Relaxed structures: Pm-3m NbIr3(100) on Cm B4C(010)

8 cells of NbIr3(100) on 3 of B4C(010), with [012] along [100]; the film is strained by +0.8% and −4.9% in the plane and +1.6% along its normal. The learned potential PET-MAD placed the film on the substrate, for up to three pairs of terminations. DFT then relaxed up to 6 Å on each side of the interface, with the rest of the substrate held and the rest of the film rigid, and the same atoms of each slab alone.

The interface (216 B, 54 C, 72 Ir and 24 Nb atoms), relaxed in r2SCAN+rVV10:
366
Lattice="-4.2107 7.6664 0 -10.9132 -7.6664 0 0 0 43.2" pbc="T T F"
B -13.189 0.155 7.547
B -8.148 0.155 7.547
B -3.107 0.155 7.547
B -9.268 -6 7.795
B -8.437 1.666 7.795
B -3.396 1.666 7.795
B -10.441 -7.148 8.176
B -9.61 0.518 8.176
B -4.569 0.518 8.176
B -13.008 -1.323 8.289
B -7.966 -1.323 8.289
B -2.925 -1.323 8.289
B -12.078 1.213 8.64
B -7.037 1.213 8.64
B -1.996 1.213 8.64
C -8.681 -5.173 8.941
C -7.85 2.494 8.941
C -2.809 2.494 8.941
C -10.808 0.466 9.032
C -5.767 0.466 9.032
C -0.726 0.466 9.032
B -8.012 -3.769 9.096
C -8.864 -2.376 9.093
C -3.822 -2.376 9.093
B -11.478 -1.01 9.085
B -6.437 -1.01 9.085
B -7.182 3.897 9.096
B -2.14 3.897 9.096
C -2.992 5.29 9.093
B -5.606 6.657 9.085
B -10.519 -2.452 9.205
B -5.477 -2.452 9.205
B -4.647 5.214 9.205
B -11.523 -3.641 9.969
B -6.482 -3.641 9.969
B -12.99 -1.131 10.041
B -7.948 -1.131 10.041
B -2.907 -1.131 10.041
B -5.651 4.025 9.969
B -10.9 -6.654 10.39
B -9.35 -5.713 10.38
B -10.07 1.012 10.39
B -5.028 1.012 10.39
B -8.519 1.953 10.38
B -3.478 1.953 10.38
B -12.992 -2.816 10.548
B -7.951 -2.816 10.548
B -7.12 4.85 10.548
B -11.523 -1.926 10.557
B -6.482 -1.926 10.557
B -5.651 5.741 10.557
B -10.898 -4.936 10.911
B -13.591 0.205 10.927
B -8.549 0.205 10.927
B -3.508 0.205 10.927
B -10.067 2.73 10.911
B -5.026 2.73 10.911
B -10.919 -7.652 11.836
B -9.344 -4.74 11.833
B -10.089 0.014 11.836
B -5.047 0.014 11.836
B -12.58 1.423 11.816
B -7.539 1.423 11.816
B -2.498 1.423 11.816
C -10.943 1.492 11.817
C -5.902 1.492 11.817
C -0.86 1.492 11.817
B -8.513 2.927 11.833
B -3.472 2.927 11.833
C -8.681 -3.299 11.875
B -9.756 -2.356 11.877
B -4.714 -2.356 11.877
C -10.805 -1.384 11.865
C -5.764 -1.384 11.865
C -7.85 4.367 11.875
C -2.809 4.367 11.875
B -3.884 5.31 11.877
C -4.933 6.282 11.865
B -10.883 -4.933 12.735
B -13.594 0.189 12.743
B -8.553 0.189 12.743
B -3.511 0.189 12.743
B -10.053 2.734 12.735
B -5.011 2.734 12.735
B -12.98 -2.817 13.194
B -7.939 -2.817 13.194
B -11.483 -1.911 13.208
B -6.441 -1.911 13.208
B -7.108 4.849 13.194
B -5.611 5.756 13.208
B -10.874 -6.65 13.271
B -9.377 -5.744 13.257
B -10.044 1.016 13.271
B -5.003 1.016 13.271
B -8.547 1.923 13.257
B -3.506 1.923 13.257
B -11.489 -3.645 13.722
B -6.447 -3.645 13.722
B -12.989 -1.1 13.73
B -7.947 -1.1 13.73
B -2.906 -1.1 13.73
B -5.617 4.022 13.722
C -8.718 -5.231 14.631
B -7.978 -3.835 14.631
B -10.486 -2.415 14.631
B -5.445 -2.415 14.631
C -8.833 -2.328 14.631
C -3.792 -2.328 14.631
B -11.45 -0.895 14.631
B -6.409 -0.895 14.631
B -1.368 -0.895 14.631
C -10.776 0.557 14.631
C -5.735 0.557 14.631
C -0.693 0.557 14.631
B -11.865 1.486 14.631
B -6.824 1.486 14.631
B -1.782 1.486 14.631
C -7.887 2.435 14.631
C -2.846 2.435 14.631
B -7.147 3.832 14.631
B -2.106 3.832 14.631
B -4.614 5.252 14.631
C -2.962 5.339 14.631
B -11.489 -3.645 15.539
B -6.447 -3.645 15.539
B -12.989 -1.1 15.531
B -7.947 -1.1 15.531
B -2.906 -1.1 15.531
B -5.617 4.022 15.539
B -10.874 -6.65 15.99
B -9.377 -5.744 16.004
B -10.044 1.016 15.99
B -5.003 1.016 15.99
B -8.547 1.923 16.004
B -3.506 1.923 16.004
B -12.98 -2.817 16.067
B -7.939 -2.817 16.067
B -11.483 -1.911 16.053
B -6.441 -1.911 16.053
B -7.108 4.849 16.067
B -5.611 5.756 16.053
B -10.883 -4.933 16.526
B -13.594 0.189 16.518
B -8.553 0.189 16.518
B -3.511 0.189 16.518
B -10.053 2.734 16.526
B -5.011 2.734 16.526
B -9.345 -4.728 17.426
C -8.671 -3.277 17.426
B -9.759 -2.347 17.426
B -4.718 -2.347 17.426
C -10.823 -1.398 17.426
C -5.782 -1.398 17.426
B -10.083 -0.002 17.426
B -5.042 -0.002 17.426
B -12.591 1.418 17.426
B -7.55 1.418 17.426
B -2.509 1.418 17.426
C -10.939 1.506 17.426
C -5.897 1.506 17.426
C -0.856 1.506 17.426
B -8.514 2.938 17.426
B -3.473 2.938 17.426
C -7.84 4.39 17.426
C -2.799 4.39 17.426
B -3.888 5.319 17.426
C -4.951 6.268 17.426
B -4.211 7.665 17.426
B -10.883 -4.933 18.327
B -13.594 0.189 18.335
B -8.553 0.189 18.335
B -3.511 0.189 18.335
B -10.053 2.734 18.327
B -5.011 2.734 18.327
B -9.377 -5.744 18.849
B -12.98 -2.817 18.786
B -7.939 -2.817 18.786
B -11.483 -1.911 18.8
B -6.441 -1.911 18.8
B -8.547 1.923 18.849
B -3.506 1.923 18.849
B -7.108 4.849 18.786
B -5.611 5.756 18.8
B -10.874 -6.65 18.863
B -10.044 1.016 18.863
B -5.003 1.016 18.863
B -11.489 -3.645 19.314
B -6.447 -3.645 19.314
B -12.989 -1.1 19.322
B -7.947 -1.1 19.322
B -2.906 -1.1 19.322
B -5.617 4.022 19.314
B -7.99 -3.832 20.222
B -10.476 -2.407 20.224
B -5.452 -2.416 20.222
C -8.837 -2.319 20.193
C -3.804 -2.322 20.232
B -11.455 -0.901 20.212
B -6.405 -0.893 20.214
B -1.381 -0.887 20.231
C -10.822 0.553 20.15
C -5.717 0.564 20.229
C -0.69 0.567 20.221
B -11.912 1.475 20.192
B -6.82 1.482 20.205
C -7.862 2.456 20.169
B -7.14 3.844 20.201
B -2.103 3.829 20.248
B -4.608 5.252 20.245
C -2.956 5.337 20.236
C -8.739 -5.225 20.258
B -1.8 1.485 20.254
C -2.881 2.426 20.291
B -11.462 -3.63 21.15
B -12.973 -1.106 21.132
B -7.956 -1.09 21.085
B -5.636 4.026 21.147
B -6.485 -3.622 21.15
B -2.923 -1.084 21.17
B -10.063 1.042 21.433
B -8.597 1.93 21.451
B -10.873 -6.684 21.594
B -8.011 -2.772 21.624
B -6.449 -1.91 21.618
B -7.144 4.845 21.633
B -5.629 5.752 21.647
B -9.331 -5.777 21.676
B -12.956 -2.804 21.68
B -11.421 -1.886 21.662
B -5.074 1.01 21.652
B -3.576 1.981 21.705
B -8.607 0.204 21.951
B -10.888 -4.957 22.122
B -10.074 2.726 22.088
B -13.609 0.139 22.153
B -3.572 0.211 22.226
B -5.131 2.765 22.292
B -10.051 0.074 22.848
B -7.672 1.353 22.822
C -8.811 -3.21 22.897
C -6.089 1.342 22.917
C -10.892 1.453 22.894
C -0.894 1.489 22.928
B -8.504 2.86 22.874
C -5.783 -1.464 22.965
C -10.765 -1.315 23.028
B -0.08 -0.011 23.047
B -2.5 1.44 23.041
C -7.787 4.299 22.963
C -2.742 4.462 23.028
C -5.009 6.263 22.993
B -9.374 -4.695 23.073
B -5.124 -0.036 23.069
B -12.513 1.396 23.107
B -3.529 3.068 23.125
B -4.811 -2.616 23.489
B -9.646 -2.121 23.694
B -3.661 5.692 23.654
B -10.938 -5.209 23.845
B -9.77 2.161 23.834
B -5.112 3.55 24.009
B -6.742 4.244 24.127
B -6.287 -2.108 24.225
B -5.365 5.331 24.192
B -8.411 -3.392 24.292
B -11.646 -1.19 24.274
B -13.128 -2.547 24.368
Ir -13.491 -0.225 24.385
B -5.725 0.994 24.54
Ir -3.581 0.859 24.774
B -5.388 -3.282 24.983
Ir -8.971 -5.246 25.302
B -11.058 -4.683 25.402
Ir -11.553 -2.738 25.732
Ir -3.953 4.86 25.74
Ir -9.32 -1.312 25.756
Ir -1.924 -1.069 25.769
Ir -11.303 0.429 25.806
Ir -7.523 0.732 25.837
Ir -5.677 2.692 25.821
Ir -11.091 -6.787 25.863
Ir -7.292 -3.086 25.875
Ir -5.474 -1.074 25.93
Ir -9.664 2.52 25.879
Ir -2.241 2.74 25.902
Ir -7.763 4.516 25.942
Nb -7.466 -1.139 27.696
Ir -13.294 0.801 27.723
Nb -7.662 2.616 27.711
Nb -4.181 6.588 27.713
Nb -7.266 -5.05 27.759
Nb -11.079 -4.941 27.796
Ir -9.251 -3.112 27.78
Nb -11.275 -1.176 27.83
Nb -3.655 -1.158 27.759
Ir -9.477 0.709 27.822
Ir -5.691 0.796 27.838
Ir -1.948 0.805 27.82
Nb -3.942 2.708 27.819
Ir -5.9 4.625 27.849
Ir -5.478 -3.09 27.875
Ir -13.098 -3.049 27.857
Ir -10.956 -6.878 29.77
Ir -9.168 -4.987 29.791
Ir -11.165 -3.069 29.818
Ir -7.379 -3.089 29.788
Ir -9.372 -1.176 29.77
Ir -5.589 -1.162 29.798
Ir -13.181 -1.137 29.779
Ir -1.802 -1.139 29.786
Ir -7.588 0.749 29.8
Ir -11.386 0.758 29.773
Ir -3.826 0.778 29.78
Ir -9.586 2.669 29.782
Ir -5.827 2.699 29.816
Ir -2.027 2.689 29.799
Ir -7.799 4.608 29.804
Ir -4.039 4.611 29.793
Nb -11.054 -4.984 31.731
Nb -7.273 -4.984 31.731
Nb -11.269 -1.151 31.731
Nb -7.488 -1.151 31.731
Nb -3.707 -1.151 31.731
Nb -7.703 2.683 31.731
Nb -3.922 2.683 31.731
Nb -4.136 6.516 31.731
Ir -13.054 -3.068 31.769
Ir -9.273 -3.068 31.769
Ir -5.492 -3.068 31.769
Ir -13.269 0.765 31.769
Ir -9.488 0.765 31.769
Ir -5.707 0.765 31.769
Ir -1.926 0.765 31.769
Ir -5.922 4.598 31.769
Ir -10.944 -6.904 33.748
Ir -9.163 -4.984 33.745
Ir -11.159 -3.071 33.748
Ir -7.378 -3.071 33.748
Ir -13.159 -1.151 33.745
Ir -9.378 -1.151 33.745
Ir -5.597 -1.151 33.745
Ir -1.816 -1.151 33.745
Ir -11.374 0.762 33.748
Ir -7.593 0.762 33.748
Ir -3.812 0.762 33.748
Ir -9.593 2.682 33.745
Ir -5.812 2.682 33.745
Ir -2.031 2.682 33.745
Ir -7.808 4.595 33.748
Ir -4.027 4.596 33.748
Nb -11.049 -4.986 35.711
Nb -7.268 -4.986 35.711
Ir -13.05 -3.071 35.654
Ir -9.269 -3.071 35.654
Ir -5.488 -3.071 35.654
Nb -11.264 -1.153 35.711
Nb -7.483 -1.153 35.711
Nb -3.702 -1.153 35.711
Ir -13.265 0.762 35.654
Ir -9.484 0.762 35.654
Ir -5.703 0.762 35.654
Ir -1.922 0.762 35.654
Nb -7.698 2.681 35.711
Nb -3.917 2.681 35.711
Ir -5.918 4.596 35.654
Nb -4.131 6.514 35.711

The strained slab of Pm-3m NbIr3(100) alone (72 Ir and 24 Nb atoms), relaxed in r2SCAN+rVV10:
96
Lattice="-4.2107 7.6664 0 -10.9132 -7.6664 0 0 0 23.04" pbc="T T F"
Ir -10.956 -6.78 6.615
Ir -9.173 -4.864 6.625
Ir -11.171 -2.947 6.615
Ir -7.39 -2.947 6.615
Ir -13.169 -1.03 6.625
Ir -9.388 -1.03 6.625
Ir -5.607 -1.03 6.625
Ir -1.826 -1.03 6.625
Ir -11.386 0.886 6.615
Ir -7.605 0.886 6.615
Ir -3.824 0.886 6.615
Ir -9.603 2.803 6.625
Ir -5.822 2.803 6.625
Ir -2.041 2.803 6.625
Ir -7.82 4.72 6.615
Ir -4.039 4.72 6.615
Nb -11.063 -4.863 8.424
Nb -7.282 -4.864 8.424
Nb -11.278 -1.03 8.424
Nb -7.497 -1.03 8.424
Nb -3.716 -1.03 8.424
Nb -7.712 2.803 8.424
Nb -3.931 2.803 8.424
Nb -4.146 6.636 8.424
Ir -13.061 -2.947 8.537
Ir -9.28 -2.947 8.537
Ir -5.499 -2.947 8.537
Ir -13.276 0.887 8.537
Ir -9.495 0.887 8.537
Ir -5.714 0.887 8.537
Ir -1.933 0.887 8.537
Ir -5.929 4.72 8.537
Ir -10.956 -6.78 10.489
Ir -9.173 -4.863 10.489
Ir -11.171 -2.947 10.489
Ir -7.39 -2.947 10.489
Ir -13.169 -1.03 10.489
Ir -9.388 -1.03 10.489
Ir -5.607 -1.03 10.489
Ir -1.826 -1.03 10.489
Ir -11.386 0.886 10.489
Ir -7.605 0.886 10.489
Ir -3.824 0.886 10.489
Ir -9.603 2.803 10.489
Ir -5.822 2.803 10.489
Ir -2.041 2.803 10.489
Ir -7.82 4.72 10.489
Ir -4.039 4.72 10.489
Nb -11.062 -4.862 12.427
Nb -7.282 -4.862 12.427
Nb -11.277 -1.029 12.427
Nb -7.496 -1.029 12.427
Nb -3.715 -1.029 12.427
Nb -7.711 2.804 12.427
Nb -3.93 2.804 12.427
Nb -4.145 6.637 12.427
Ir -13.062 -2.947 12.465
Ir -9.282 -2.947 12.465
Ir -5.501 -2.947 12.465
Ir -13.277 0.886 12.465
Ir -9.496 0.886 12.465
Ir -5.716 0.886 12.465
Ir -1.935 0.886 12.465
Ir -5.93 4.719 12.465
Ir -10.953 -6.783 14.444
Ir -9.172 -4.863 14.441
Ir -11.168 -2.95 14.444
Ir -7.387 -2.95 14.444
Ir -13.168 -1.03 14.441
Ir -9.387 -1.03 14.441
Ir -5.606 -1.03 14.441
Ir -1.825 -1.03 14.441
Ir -11.383 0.884 14.444
Ir -7.602 0.884 14.444
Ir -3.821 0.884 14.444
Ir -9.602 2.804 14.441
Ir -5.821 2.804 14.441
Ir -2.04 2.804 14.441
Ir -7.817 4.717 14.444
Ir -4.036 4.717 14.444
Ir -13.059 -2.949 16.349
Ir -9.278 -2.949 16.349
Ir -5.497 -2.949 16.349
Ir -13.274 0.884 16.349
Ir -9.493 0.884 16.349
Ir -5.712 0.884 16.349
Ir -1.931 0.884 16.349
Ir -5.927 4.717 16.349
Nb -11.057 -4.864 16.407
Nb -7.277 -4.864 16.407
Nb -11.272 -1.031 16.407
Nb -7.491 -1.031 16.407
Nb -3.71 -1.031 16.407
Nb -7.706 2.802 16.407
Nb -3.925 2.802 16.407
Nb -4.14 6.635 16.407

The interface (216 B, 54 C, 72 Ir and 24 Nb atoms), relaxed in r2SCAN+rVV10:
366
Lattice="-4.2107 7.6664 0 -10.9132 -7.6664 0 0 0 40.96" pbc="T T F"
B -13.189 0.155 6.514
B -8.148 0.155 6.514
B -3.107 0.155 6.514
B -9.268 -6 6.763
B -8.437 1.666 6.763
B -3.396 1.666 6.763
B -10.441 -7.148 7.143
B -9.61 0.518 7.143
B -4.569 0.518 7.143
B -13.008 -1.323 7.256
B -7.966 -1.323 7.256
B -2.925 -1.323 7.256
B -12.078 1.213 7.607
B -7.037 1.213 7.607
B -1.996 1.213 7.607
C -8.681 -5.173 7.908
C -7.85 2.494 7.908
C -2.809 2.494 7.908
C -10.808 0.466 8
C -5.767 0.466 8
C -0.726 0.466 8
B -8.012 -3.769 8.063
C -8.864 -2.376 8.06
C -3.822 -2.376 8.06
B -11.478 -1.01 8.053
B -6.437 -1.01 8.053
B -7.182 3.897 8.063
B -2.14 3.897 8.063
C -2.992 5.29 8.06
B -5.606 6.657 8.053
B -10.519 -2.452 8.173
B -5.477 -2.452 8.173
B -4.647 5.214 8.173
B -11.523 -3.641 8.937
B -6.482 -3.641 8.937
B -5.651 4.025 8.937
B -12.99 -1.131 9.008
B -7.948 -1.131 9.008
B -2.907 -1.131 9.008
B -9.35 -5.713 9.347
B -8.519 1.953 9.347
B -3.478 1.953 9.347
B -10.9 -6.654 9.357
B -10.07 1.012 9.357
B -5.028 1.012 9.357
B -12.992 -2.816 9.516
B -7.951 -2.816 9.516
B -11.523 -1.926 9.524
B -6.482 -1.926 9.524
B -7.12 4.85 9.516
B -5.651 5.741 9.524
B -10.898 -4.936 9.879
B -13.591 0.205 9.895
B -8.549 0.205 9.895
B -3.508 0.205 9.895
B -10.067 2.73 9.879
B -5.026 2.73 9.879
B -10.919 -7.652 10.804
B -9.344 -4.74 10.8
C -8.681 -3.299 10.842
B -9.756 -2.356 10.844
B -4.714 -2.356 10.844
C -10.805 -1.384 10.833
C -5.764 -1.384 10.833
B -10.089 0.014 10.804
B -5.047 0.014 10.804
B -12.58 1.423 10.784
B -7.539 1.423 10.784
B -2.498 1.423 10.784
C -10.943 1.492 10.784
C -5.902 1.492 10.784
C -0.86 1.492 10.784
B -8.513 2.927 10.8
B -3.472 2.927 10.8
C -7.85 4.367 10.842
C -2.809 4.367 10.842
B -3.884 5.31 10.844
C -4.933 6.282 10.833
B -10.883 -4.933 11.702
B -13.594 0.189 11.711
B -8.553 0.189 11.711
B -3.511 0.189 11.711
B -10.053 2.734 11.702
B -5.011 2.734 11.702
B -10.874 -6.65 12.239
B -9.377 -5.744 12.225
B -12.98 -2.817 12.162
B -7.939 -2.817 12.162
B -11.483 -1.911 12.175
B -6.441 -1.911 12.175
B -10.044 1.016 12.239
B -5.003 1.016 12.239
B -8.547 1.923 12.225
B -3.506 1.923 12.225
B -7.108 4.849 12.162
B -5.611 5.756 12.175
B -11.489 -3.645 12.689
B -6.447 -3.645 12.689
B -12.989 -1.1 12.698
B -7.947 -1.1 12.698
B -2.906 -1.1 12.698
B -5.617 4.022 12.689
C -8.718 -5.231 13.598
B -7.978 -3.835 13.598
B -10.486 -2.415 13.598
B -5.445 -2.415 13.598
C -8.833 -2.328 13.598
C -3.792 -2.328 13.598
B -11.45 -0.895 13.598
B -6.409 -0.895 13.598
B -1.368 -0.895 13.598
C -10.776 0.557 13.598
C -5.735 0.557 13.598
C -0.693 0.557 13.598
B -11.865 1.486 13.598
B -6.824 1.486 13.598
B -1.782 1.486 13.598
C -7.887 2.435 13.598
C -2.846 2.435 13.598
B -7.147 3.832 13.598
B -2.106 3.832 13.598
B -4.614 5.252 13.598
C -2.962 5.339 13.598
B -11.489 -3.645 14.507
B -6.447 -3.645 14.507
B -12.989 -1.1 14.498
B -7.947 -1.1 14.498
B -2.906 -1.1 14.498
B -5.617 4.022 14.507
B -10.874 -6.65 14.957
B -9.377 -5.744 14.971
B -12.98 -2.817 15.034
B -7.939 -2.817 15.034
B -11.483 -1.911 15.021
B -6.441 -1.911 15.021
B -10.044 1.016 14.957
B -5.003 1.016 14.957
B -8.547 1.923 14.971
B -3.506 1.923 14.971
B -7.108 4.849 15.034
B -5.611 5.756 15.021
B -10.883 -4.933 15.494
B -13.594 0.189 15.485
B -8.553 0.189 15.485
B -3.511 0.189 15.485
B -10.053 2.734 15.494
B -5.011 2.734 15.494
B -9.345 -4.728 16.394
C -8.671 -3.277 16.394
B -9.759 -2.347 16.394
B -4.718 -2.347 16.394
C -10.823 -1.398 16.394
C -5.782 -1.398 16.394
B -10.083 -0.002 16.394
B -5.042 -0.002 16.394
B -12.591 1.418 16.394
B -7.55 1.418 16.394
B -2.509 1.418 16.394
C -10.939 1.506 16.394
C -5.897 1.506 16.394
C -0.856 1.506 16.394
B -8.514 2.938 16.394
B -3.473 2.938 16.394
C -7.84 4.39 16.394
C -2.799 4.39 16.394
B -3.888 5.319 16.394
C -4.951 6.268 16.394
B -4.211 7.665 16.394
B -10.883 -4.933 17.294
B -13.594 0.189 17.302
B -8.553 0.189 17.302
B -3.511 0.189 17.302
B -10.053 2.734 17.294
B -5.011 2.734 17.294
B -10.874 -6.65 17.83
B -9.377 -5.744 17.816
B -12.98 -2.817 17.753
B -7.939 -2.817 17.753
B -11.483 -1.911 17.767
B -6.441 -1.911 17.767
B -10.044 1.016 17.83
B -5.003 1.016 17.83
B -8.547 1.923 17.816
B -3.506 1.923 17.816
B -7.108 4.849 17.753
B -5.611 5.756 17.767
B -11.489 -3.645 18.281
B -6.447 -3.645 18.281
B -12.989 -1.1 18.289
B -7.947 -1.1 18.289
B -2.906 -1.1 18.289
B -5.617 4.022 18.281
C -0.708 0.536 19.145
C -8.709 -5.23 19.164
B -13.016 -3.829 19.173
B -7.982 -3.828 19.18
B -10.485 -2.416 19.191
B -5.44 -2.414 19.221
C -8.835 -2.324 19.197
C -3.795 -2.332 19.201
B -11.457 -0.9 19.169
B -6.413 -0.905 19.224
B -1.377 -0.903 19.201
C -10.767 0.543 19.189
C -5.727 0.54 19.175
B -11.859 1.477 19.194
B -6.833 1.458 19.196
B -1.787 1.477 19.155
C -7.891 2.417 19.235
C -2.837 2.439 19.174
B -7.146 3.827 19.187
B -4.608 5.269 19.202
C -2.964 5.343 19.172
B -11.503 -3.637 20.102
B -6.463 -3.634 20.108
B -12.999 -1.105 20.083
B -2.906 -1.099 20.131
B -5.609 4.059 20.063
B -7.947 -1.107 20.17
B -10.865 -6.708 20.463
B -9.422 -5.785 20.474
B -10.039 0.991 20.544
B -5.009 1.008 20.519
B -3.503 1.933 20.535
B -13.02 -2.817 20.591
B -7.997 -2.844 20.631
B -11.469 -1.886 20.577
B -8.576 1.918 20.627
B -7.129 4.841 20.609
B -6.379 -1.922 20.686
B -5.599 5.778 20.671
B -10.943 -5.002 21.038
B -10.103 2.712 21.028
B -5.016 2.756 20.961
B -13.631 0.156 21.067
B -3.529 0.233 21.086
B -8.579 0.171 21.22
B -12.614 1.396 21.81
C -11.045 1.522 21.838
C -5.996 1.516 21.784
C -0.868 1.451 21.798
B -9.403 -4.851 21.897
C -8.896 -3.371 21.87
C -10.854 -1.287 21.898
B -2.442 1.461 21.883
C -2.853 4.385 21.885
B -0.049 0.035 21.984
B -7.589 1.391 22.006
B -8.614 2.947 22.042
B -3.536 2.961 21.981
C -7.766 4.318 21.959
B -10.209 0.093 22.055
B -5.037 0.092 22.057
C -4.961 6.248 22.122
C -5.587 -1.397 22.153
B -10.035 -2.488 22.523
B -5.298 2.823 22.594
B -3.77 5.339 22.644
B -4.342 -2.277 22.742
B -10.297 2.735 22.764
B -10.908 -5.225 22.884
B -6.851 -1.771 23.021
B -6.632 4.046 23.031
B -8.282 -2.594 23.114
B -11.578 -1.891 23.102
B -11.375 -3.559 23.247
B -12.985 -2.826 23.206
B -6.781 -3.507 23.253
B -5.525 1.282 23.335
B -5.376 5.457 23.467
Ir -3.386 1.337 23.725
Nb -8.633 -0.416 23.82
Nb -8.52 -4.888 23.972
Ir -10.665 1.127 24.358
Nb -5.21 -0.718 24.542
Nb -1.501 -0.268 24.62
Nb -12.643 -0.593 24.67
Ir -7.103 1.298 24.724
Nb -9.12 3.244 24.731
Ir -7.293 5.197 24.672
Ir -3.598 5.214 24.734
Ir -10.428 -6.356 24.795
Nb -12.515 -4.624 24.778
Ir -10.227 -2.512 24.76
Nb -5.299 3.242 24.787
Ir -7.066 -2.574 25.021
Ir -12.471 -2.536 26.557
Ir -4.977 -2.507 26.642
Ir -14.514 -0.606 26.643
Ir -10.733 -0.585 26.633
Ir -3.241 -0.532 26.61
Ir -12.699 1.333 26.617
Ir -9.033 1.337 26.605
Ir -5.184 1.328 26.627
Ir -7.201 3.258 26.638
Ir -6.748 -4.472 26.744
Ir -10.512 -4.427 26.672
Ir -6.976 -0.565 26.692
Ir -3.421 3.25 26.721
Ir -5.434 5.201 26.702
Ir -1.404 1.295 26.759
Ir -8.769 -2.504 26.895
Ir -10.415 -6.354 28.64
Nb -12.406 -4.421 28.647
Nb -12.633 -0.59 28.586
Ir -7.099 1.344 28.618
Ir -3.321 1.328 28.639
Nb -9.097 3.223 28.628
Ir -3.495 5.149 28.634
Ir -7.333 5.188 28.631
Nb -8.67 -4.413 28.679
Ir -10.686 -2.491 28.682
Ir -6.832 -2.521 28.689
Nb -8.865 -0.596 28.679
Nb -5.122 -0.573 28.661
Nb -1.299 -0.603 28.68
Ir -10.868 1.309 28.662
Nb -5.325 3.272 28.668
Ir -10.545 -4.421 30.62
Ir -6.764 -4.421 30.62
Ir -12.541 -2.506 30.625
Ir -8.76 -2.506 30.625
Ir -4.979 -2.506 30.625
Ir -14.541 -0.588 30.62
Ir -10.76 -0.588 30.62
Ir -6.979 -0.588 30.62
Ir -3.198 -0.588 30.62
Ir -12.756 1.327 30.625
Ir -8.975 1.327 30.625
Ir -5.194 1.327 30.625
Ir -1.413 1.327 30.625
Ir -7.194 3.245 30.62
Ir -3.413 3.245 30.62
Ir -5.409 5.16 30.625
Ir -10.436 -6.338 32.609
Ir -10.651 -2.505 32.609
Ir -6.87 -2.505 32.609
Ir -10.866 1.328 32.609
Ir -7.085 1.328 32.609
Ir -3.304 1.328 32.609
Ir -7.3 5.161 32.609
Ir -3.519 5.161 32.609
Nb -12.434 -4.423 32.658
Nb -8.653 -4.423 32.658
Nb -12.649 -0.59 32.658
Nb -8.868 -0.59 32.658
Nb -5.087 -0.59 32.658
Nb -1.306 -0.59 32.658
Nb -9.083 3.244 32.658
Nb -5.302 3.244 32.658
Ir -10.54 -4.422 34.483
Ir -6.759 -4.422 34.483
Ir -12.539 -2.505 34.489
Ir -8.758 -2.505 34.489
Ir -4.977 -2.505 34.489
Ir -14.536 -0.589 34.483
Ir -10.755 -0.589 34.483
Ir -6.974 -0.589 34.483
Ir -3.193 -0.589 34.483
Ir -12.753 1.328 34.489
Ir -8.972 1.328 34.489
Ir -5.191 1.328 34.489
Ir -1.411 1.328 34.489
Ir -7.189 3.244 34.483
Ir -3.408 3.244 34.483
Ir -5.406 5.161 34.489

The strained slab of Pm-3m NbIr3(100) alone (72 Ir and 24 Nb atoms), relaxed in r2SCAN+rVV10:
96
Lattice="-4.2107 7.6664 0 -10.9132 -7.6664 0 0 0 23.04" pbc="T T F"
Nb -11.688 -3.782 6.615
Nb -7.907 -3.782 6.615
Nb -11.903 0.051 6.615
Nb -8.122 0.051 6.615
Nb -4.341 0.051 6.615
Nb -0.56 0.051 6.615
Nb -8.337 3.884 6.615
Nb -4.556 3.884 6.615
Ir -9.691 -5.698 6.695
Ir -13.687 -1.865 6.695
Ir -9.906 -1.865 6.695
Ir -6.125 -1.865 6.695
Ir -10.121 1.968 6.695
Ir -6.34 1.968 6.695
Ir -2.559 1.968 6.695
Ir -6.555 5.801 6.695
Ir -11.581 -5.699 8.588
Ir -9.799 -3.782 8.588
Ir -6.018 -3.782 8.588
Ir -11.796 -1.865 8.588
Ir -8.015 -1.865 8.588
Ir -4.234 -1.865 8.588
Ir -13.794 0.052 8.588
Ir -10.014 0.052 8.588
Ir -6.232 0.052 8.588
Ir -2.452 0.052 8.588
Ir -12.011 1.968 8.588
Ir -8.23 1.968 8.588
Ir -4.449 1.968 8.588
Ir -6.447 3.885 8.588
Ir -2.666 3.885 8.588
Ir -4.664 5.801 8.588
Ir -9.691 -5.698 10.575
Nb -11.689 -3.782 10.588
Nb -7.908 -3.782 10.588
Ir -13.687 -1.865 10.575
Ir -9.906 -1.865 10.575
Ir -6.125 -1.865 10.575
Nb -11.904 0.051 10.588
Nb -8.123 0.051 10.588
Nb -4.342 0.051 10.588
Nb -0.561 0.051 10.588
Ir -10.121 1.968 10.575
Ir -6.34 1.968 10.575
Ir -2.559 1.968 10.575
Nb -8.338 3.884 10.588
Nb -4.557 3.884 10.588
Ir -6.554 5.801 10.575
Ir -11.581 -5.699 12.54
Ir -9.8 -3.781 12.535
Ir -6.019 -3.781 12.535
Ir -11.796 -1.866 12.54
Ir -8.015 -1.866 12.54
Ir -4.234 -1.866 12.54
Ir -13.795 0.052 12.535
Ir -10.014 0.052 12.535
Ir -6.233 0.052 12.535
Ir -2.452 0.052 12.535
Ir -12.011 1.967 12.54
Ir -8.229 1.967 12.54
Ir -4.449 1.967 12.54
Ir -6.448 3.885 12.535
Ir -2.667 3.885 12.535
Ir -4.663 5.801 12.54
Ir -9.69 -5.698 14.524
Ir -13.686 -1.865 14.524
Ir -9.905 -1.865 14.524
Ir -6.124 -1.865 14.524
Ir -10.12 1.968 14.524
Ir -6.339 1.968 14.524
Ir -2.558 1.968 14.524
Ir -6.554 5.801 14.524
Nb -11.688 -3.783 14.573
Nb -7.907 -3.783 14.573
Nb -11.903 0.05 14.573
Nb -8.122 0.05 14.573
Nb -4.341 0.05 14.573
Nb -0.56 0.05 14.573
Nb -8.337 3.884 14.573
Nb -4.556 3.884 14.573
Ir -11.578 -5.698 16.404
Ir -9.795 -3.782 16.398
Ir -6.014 -3.782 16.398
Ir -11.793 -1.865 16.404
Ir -8.012 -1.865 16.404
Ir -4.231 -1.865 16.404
Ir -13.79 0.051 16.398
Ir -10.009 0.051 16.398
Ir -6.229 0.051 16.398
Ir -2.447 0.051 16.398
Ir -12.008 1.968 16.404
Ir -8.227 1.968 16.404
Ir -4.446 1.968 16.404
Ir -6.443 3.884 16.398
Ir -2.662 3.884 16.398
Ir -4.661 5.802 16.404
